Relaxed surfaces of ScFe3B2 (P6/mmm)

Miller indices refer to the conventional cell with roughly a = 5.0 Å, c = 2.9 Å. A slab's termination, or an adsorbate's site, needn't be the most stable one. Unless it was free, the lattice is the bulk crystal's, which may come from another functional.

A (10-11) slab (20 B, 30 Fe and 10 Sc atoms, net moment 53.3 μB), relaxed in r2SCAN with the first 18 atoms held:
60
Lattice="4.8396 0 0 0 10.5015 0 0 0 27.5234" pbc="T T F"
B 2.42 0.79 12.079
B 0 6.041 12.079
Fe 2.42 2.858 12.499
Fe 0 8.109 12.499
B 2.42 4.926 12.92
B 0 10.176 12.92
Fe 1.21 1.185 13.762
Fe 3.63 1.185 13.762
Sc 0 3.81 13.762
Fe 1.21 6.436 13.762
Fe 3.63 6.436 13.762
Sc 2.42 9.061 13.762
B 2.42 2.695 14.603
B 0 7.946 14.603
Fe 2.42 4.763 15.024
Fe 0 10.014 15.024
B 0 1.58 15.445
B 2.42 6.831 15.445
Fe 2.42 9.981 7.6
B 2.42 1.474 8.025
B 0 6.296 8.205
Sc 2.42 5.484 8.449
Sc 0 0.116 8.714
Fe 1.199 7.994 8.659
Fe 3.64 7.994 8.659
Fe 1.19 2.92 8.925
Fe 3.65 2.92 8.925
B 0 4.692 8.955
B 2.42 9.459 9.563
Fe 2.42 0.983 9.954
Fe 0 6.444 10.143
B 0 8.447 10.368
B 2.42 2.94 10.517
Fe 1.191 4.517 11.036
Fe 3.649 4.517 11.036
Sc 2.42 7.204 11.246
Sc 0 1.826 11.332
Fe 1.217 9.823 11.258
Fe 3.623 9.823 11.258
Sc 2.42 0.544 16.192
Fe 1.203 3.049 16.265
Fe 3.637 3.049 16.265
Sc 0 5.668 16.277
Fe 1.229 8.355 16.488
Fe 3.61 8.355 16.488
B 0 9.931 17.007
B 2.42 4.425 17.156
Fe 2.42 6.427 17.381
Fe 0 1.387 17.569
B 0 3.413 17.961
B 2.42 8.18 18.568
Fe 1.23 9.952 18.599
Fe 3.61 9.952 18.599
Sc 2.42 2.254 18.809
Fe 1.221 4.877 18.864
Fe 3.619 4.877 18.864
Sc 0 7.388 19.074
B 2.42 6.576 19.318
B 0 0.897 19.499
Fe 0 2.891 19.923
